Relaxed crystal structures

MnRuCu3As (P4/nmm), relaxed in r2SCAN:
{"group": "P4/nmm", "origin": 2, "cell": {"a": 3.051, "c": 17.988}, "sites": [["Mn", "2c", 0.25, 0.25, 0.1851], ["Ru", "2c", 0.25, 0.25, 0.3445], ["Cu", "2c", 0.25, 0.25, 0.0357], ["Cu", "2c", 0.25, 0.25, 0.7431], ["Cu", "2c", 0.25, 0.25, 0.8932], ["As", "2c", 0.25, 0.25, 0.5863]]}

MnRuCu3As (P4/nmm), relaxed in r2SCAN:
{"group": "P4/nmm", "origin": 2, "cell": {"a": 4.17, "c": 8.994}, "sites": [["Ru", "2a", 0.75, 0.25, 0], ["As", "2c", 0.25, 0.25, 0.1591], ["Mn", "2c", 0.25, 0.25, 0.8119], ["Cu", "4f", 0.75, 0.25, 0.3508], ["Cu", "2c", 0.25, 0.25, 0.5053]]}

MnRuCu3As (Pmc21), relaxed in r2SCAN:
{"group": "Pmc2_1", "cell": {"a": 3.637, "b": 39.469, "c": 6.611}, "sites": [["Mn", "2b", 0.5, 0.0136, 0.807], ["As", "2a", 0, 0.024, 0.1047], ["Ru", "2a", 0, 0.0343, 0.4744], ["Ru", "2a", 0, 0.071, 0.8587], ["As", "2b", 0.5, 0.0707, 0.6037], ["Mn", "2b", 0.5, 0.071, 0.2025], ["Ru", "2a", 0, 0.107, 0.4742], ["As", "2a", 0, 0.1181, 0.1045], ["Mn", "2b", 0.5, 0.1279, 0.8074], ["Mn", "2b", 0.5, 0.1553, 0.3091], ["As", "2a", 0, 0.165, 0.6077], ["Ru", "2a", 0, 0.1767, 0.9756], ["Ru", "2a", 0, 0.2113, 0.363], ["As", "2b", 0.5, 0.2123, 0.0988], ["Mn", "2b", 0.5, 0.2127, 0.7032], ["Ru", "2a", 0, 0.2521, 0.9977], ["As", "2a", 0, 0.2611, 0.6121], ["Mn", "2b", 0.5, 0.262, 0.331], ["Cu", "2b", 0.5, 0.3116, 0.5753], ["Cu", "2b", 0.5, 0.3074, 0.0583], ["Cu", "2a", 0, 0.3121, 0.8232], ["Cu", "2a", 0, 0.3087, 0.3086], ["Cu", "2a", 0, 0.3575, 0.0696], ["Cu", "2a", 0, 0.3578, 0.5654], ["Cu", "2b", 0.5, 0.3567, 0.3151], ["Cu", "2b", 0.5, 0.3586, 0.82], ["Cu", "2b", 0.5, 0.4051, 0.0694], ["Cu", "2b", 0.5, 0.4054, 0.5661], ["Cu", "2a", 0, 0.4049, 0.3174], ["Cu", "2a", 0, 0.4052, 0.8179], ["Cu", "2a", 0, 0.4525, 0.0683], ["Cu", "2a", 0, 0.4525, 0.567], ["Cu", "2b", 0.5, 0.4527, 0.317], ["Cu", "2b", 0.5, 0.4525, 0.8184], ["Cu", "2b", 0.5, 0.5001, 0.0677], ["Cu", "2a", 0, 0.5001, 0.3177]]}

MnRuCu3As (Pm), relaxed in r2SCAN:
{"group": "Pm", "cell": {"a": 6.6, "b": 3.631, "c": 43.06, "beta": 88.13}, "sites": [["Ru", "1a", 0.256, 0, 0], ["As", "1b", -0.0089, 0.5, -0.0035], ["Mn", "1b", 0.5787, 0.5, 0.0006], ["Ru", "1a", 0.858, 0, 0.0321], ["As", "1a", 0.4895, 0, 0.0429], ["Mn", "1b", 0.1862, 0.5, 0.0497], ["Mn", "1b", 0.6896, 0.5, 0.0763], ["As", "1a", 0.9843, 0, 0.0848], ["Ru", "1a", 0.3496, 0, 0.0961], ["Ru", "1a", 0.7308, 0, 0.1288], ["As", "1b", 0.4746, 0.5, 0.1289], ["Mn", "1b", 0.072, 0.5, 0.1284], ["Ru", "1a", 0.3399, 0, 0.1627], ["As", "1a", 0.9677, 0, 0.172], ["Mn", "1b", 0.6677, 0.5, 0.1814], ["Mn", "1b", 0.1631, 0.5, 0.2065], ["As", "1a", 0.4596, 0, 0.216], ["Ru", "1a", 0.8271, 0, 0.2256], ["Ru", "1a", 0.2048, 0, 0.2591], ["As", "1b", 0.9497, 0.5, 0.2591], ["Mn", "1b", 0.5484, 0.5, 0.259], ["Ru", "1a", 0.8132, 0, 0.2926], ["As", "1a", 0.4415, 0, 0.3021], ["Mn", "1b", 0.141, 0.5, 0.3116], ["Mn", "1b", 0.6354, 0.5, 0.3367], ["As", "1a", 0.9313, 0, 0.3462], ["Ru", "1a", 0.2996, 0, 0.3554], ["Ru", "1a", 0.6762, 0, 0.3895], ["As", "1b", 0.4204, 0.5, 0.3891], ["Mn", "1b", 0.0178, 0.5, 0.3897], ["Ru", "1a", 0.2821, 0, 0.422], ["As", "1a", 0.9109, 0, 0.4334], ["Mn", "1b", 0.613, 0.5, 0.4417], ["Mn", "1b", 0.1064, 0.5, 0.4673], ["As", "1a", 0.4026, 0, 0.4751], ["Ru", "1a", 0.7628, 0, 0.4868], ["Ru", "1a", 0.1531, 0, 0.5171], ["As", "1b", 0.8902, 0.5, 0.5191], ["Mn", "1b", 0.4819, 0.5, 0.5197], ["Cu", "1a", 0.8108, 0, 0.5577], ["Cu", "1a", 0.4024, 0, 0.5621], ["Cu", "1b", 0.1315, 0.5, 0.5613], ["Cu", "1a", 0.1036, 0, 0.6009], ["Cu", "1a", 0.6125, 0, 0.6061], ["Cu", "1b", 0.3711, 0.5, 0.6028], ["Cu", "1b", 0.8485, 0.5, 0.6009], ["Cu", "1b", 0.0992, 0.5, 0.6446], ["Cu", "1b", 0.6021, 0.5, 0.6474], ["Cu", "1a", 0.3454, 0, 0.6463], ["Cu", "1a", 0.8554, 0, 0.6467], ["Cu", "1a", 0.0921, 0, 0.6899], ["Cu", "1a", 0.591, 0, 0.6899], ["Cu", "1b", 0.3387, 0.5, 0.6898], ["Cu", "1b", 0.8445, 0.5, 0.6899], ["Cu", "1b", 0.0823, 0.5, 0.7336], ["Cu", "1b", 0.5827, 0.5, 0.7333], ["Cu", "1a", 0.3325, 0, 0.7336], ["Cu", "1a", 0.8323, 0, 0.7335], ["Cu", "1a", 0.0731, 0, 0.777], ["Cu", "1a", 0.5735, 0, 0.7771], ["Cu", "1b", 0.3235, 0.5, 0.777], ["Cu", "1b", 0.8231, 0.5, 0.7772], ["Cu", "1b", 0.0648, 0.5, 0.8206], ["Cu", "1b", 0.5636, 0.5, 0.8205], ["Cu", "1a", 0.3137, 0, 0.8207], ["Cu", "1a", 0.8143, 0, 0.8208], ["Cu", "1a", 0.0557, 0, 0.8643], ["Cu", "1a", 0.554, 0, 0.8641], ["Cu", "1b", 0.306, 0.5, 0.8643], ["Cu", "1b", 0.8043, 0.5, 0.864], ["Cu", "1b", 0.0498, 0.5, 0.9073], ["Cu", "1b", 0.5428, 0.5, 0.9078], ["Cu", "1a", 0.2982, 0, 0.9087], ["Cu", "1a", 0.7926, 0, 0.9075], ["Cu", "1a", 0.0329, 0, 0.9501], ["Cu", "1a", 0.5378, 0, 0.9535], ["Cu", "1b", 0.2923, 0.5, 0.9533], ["Cu", "1b", 0.7849, 0.5, 0.9491]]}

MnRuCu3As (P3m1), relaxed in r2SCAN:
{"group": "P3m1", "cell": {"a": 4.142, "c": 5.321}, "sites": [["As", "1a", 0, 0, 0.02], ["Ru", "1b", "1/3", "2/3", -0.0296], ["Mn", "1c", "2/3", "1/3", 0.2436], ["Cu", "1a", 0, 0, 0.534], ["Cu", "1b", "1/3", "2/3", 0.4804], ["Cu", "1c", "2/3", "1/3", 0.713]]}

MnRuCu3As (P21/m), relaxed in r2SCAN:
{"group": "P2_1/m", "cell": {"a": 4.133, "b": 4.074, "c": 58.649, "beta": 91.32}, "sites": [["Mn", "2e", 0.2526, 0.25, 0.0183], ["As", "2e", 0.7571, 0.75, 0.0255], ["Ru", "2e", 0.7643, 0.25, 0.0496], ["Ru", "2e", 0.2649, 0.75, 0.0495], ["As", "2e", 0.2722, 0.25, 0.0737], ["Mn", "2e", 0.7767, 0.75, 0.0809], ["Mn", "2e", 0.2785, 0.25, 0.1174], ["As", "2e", 0.7853, 0.75, 0.1246], ["Ru", "2e", 0.7917, 0.25, 0.1488], ["Ru", "2e", 0.2931, 0.75, 0.1486], ["As", "2e", 0.2994, 0.25, 0.1728], ["Mn", "2e", 0.8074, 0.75, 0.18], ["Mn", "2e", 0.2888, 0.25, 0.2164], ["As", "2e", 0.8035, 0.75, 0.2236], ["Ru", "2e", 0.8046, 0.25, 0.2479], ["Ru", "2e", 0.3103, 0.75, 0.2475], ["As", "2e", 0.3115, 0.25, 0.2714], ["Mn", "2e", 0.8421, 0.75, 0.2793], ["Cu", "2e", 1.0007, 0.25, 0.3064], ["Cu", "2e", 0.3677, 0.75, 0.3061], ["Cu", "2e", 0.5096, 0.25, 0.3292], ["Cu", "2e", 0.8751, 0.75, 0.3283], ["Cu", "2e", 1.0122, 0.25, 0.3517], ["Cu", "2e", 0.3867, 0.75, 0.3516], ["Cu", "2e", 0.5182, 0.25, 0.3745], ["Cu", "2e", 0.8967, 0.75, 0.3744], ["Cu", "2e", 0.0248, 0.25, 0.3973], ["Cu", "2e", 0.4056, 0.75, 0.3973], ["Cu", "2e", 0.5323, 0.25, 0.42], ["Cu", "2e", 0.9134, 0.75, 0.4201], ["Cu", "2e", 0.0402, 0.25, 0.443], ["Cu", "2e", 0.4212, 0.75, 0.443], ["Cu", "2e", 0.548, 0.25, 0.4657], ["Cu", "2e", 0.9288, 0.75, 0.4658], ["Cu", "2e", 0.0555, 0.25, 0.4886], ["Cu", "2e", 0.4369, 0.75, 0.4886]]}

MnRuCu3As (Cmcm), relaxed in r2SCAN:
{"group": "Cmcm", "cell": {"a": 4.041, "b": 119.959, "c": 4.042}, "sites": [["Mn", "4c", 0, 0.1129, 0.25], ["Mn", "4c", 0, 0.1612, 0.25], ["Mn", "4c", 0, 0.21, 0.25], ["Mn", "4c", 0, 0.2589, 0.25], ["Mn", "4c", 0, 0.3078, 0.25], ["Mn", "4c", 0, 0.3567, 0.25], ["Ru", "4c", 0, 0.6278, 0.25], ["Ru", "4c", 0, 0.6766, 0.25], ["Ru", "4c", 0, 0.7255, 0.25], ["Ru", "4c", 0, 0.7745, 0.25], ["Ru", "4c", 0, 0.8234, 0.25], ["Ru", "4c", 0, 0.8722, 0.25], ["Cu", "4c", 0, 0.0176, 0.25], ["Cu", "4c", 0, 0.041, 0.25], ["Cu", "4c", 0, 0.0645, 0.25], ["Cu", "4c", 0, 0.0881, 0.25], ["Cu", "4c", 0, 0.4123, 0.25], ["Cu", "4c", 0, 0.4355, 0.25], ["Cu", "4c", 0, 0.4589, 0.25], ["Cu", "4c", 0, 0.4824, 0.25], ["Cu", "4c", 0, 0.5059, 0.25], ["Cu", "4c", 0, 0.5293, 0.25], ["Cu", "4c", 0, 0.5527, 0.25], ["Cu", "4c", 0, 0.5761, 0.25], ["Cu", "4c", 0, 0.5997, 0.25], ["Cu", "4c", 0, 0.9003, 0.25], ["Cu", "4c", 0, 0.9239, 0.25], ["Cu", "4c", 0, 0.9473, 0.25], ["Cu", "4c", 0, 0.9707, 0.25], ["Cu", "4c", 0, 0.9941, 0.25], ["As", "4c", 0, 0.1399, 0.25], ["As", "4c", 0, 0.1887, 0.25], ["As", "4c", 0, 0.2375, 0.25], ["As", "4c", 0, 0.2865, 0.25], ["As", "4c", 0, 0.3353, 0.25], ["As", "4c", 0, 0.3844, 0.25]]}

MnRuCu3As (P21/m), relaxed in r2SCAN:
{"group": "P2_1/m", "cell": {"a": 6.542, "b": 3.701, "c": 26.445, "beta": 96.79}, "sites": [["Mn", "2e", 0.0585, 0.25, 0.0921], ["Mn", "2e", 0.1169, 0.25, 0.25], ["Mn", "2e", 0.5541, 0.25, 0.0478], ["Mn", "2e", 0.7139, 0.25, 0.1768], ["Ru", "2e", 0.1494, 0.25, 0.982], ["Ru", "2e", 0.558, 0.25, 0.7648], ["Ru", "2e", 0.5908, 0.25, 0.8773], ["Ru", "2e", 0.9503, 0.25, 0.8255], ["Cu", "2e", 0.0471, 0.25, 0.6067], ["Cu", "2e", 0.2005, 0.25, 0.3914], ["Cu", "2e", 0.2678, 0.25, 0.536], ["Cu", "2e", 0.3396, 0.25, 0.6747], ["Cu", "2e", 0.4243, 0.25, 0.3178], ["Cu", "2e", 0.4807, 0.25, 0.4645], ["Cu", "2e", 0.5548, 0.25, 0.6071], ["Cu", "2e", 0.6971, 0.25, 0.3948], ["Cu", "2e", 0.7664, 0.25, 0.5357], ["Cu", "2e", 0.8267, 0.25, 0.6811], ["Cu", "2e", 0.9058, 0.25, 0.324], ["Cu", "2e", 0.9852, 0.25, 0.4648], ["As", "2e", 0.1653, 0.25, 0.7512], ["As", "2e", 0.2313, 0.25, 0.8949], ["As", "2e", 0.3191, 0.25, 0.1769], ["As", "2e", 0.7626, 0.25, 0.9629]]}
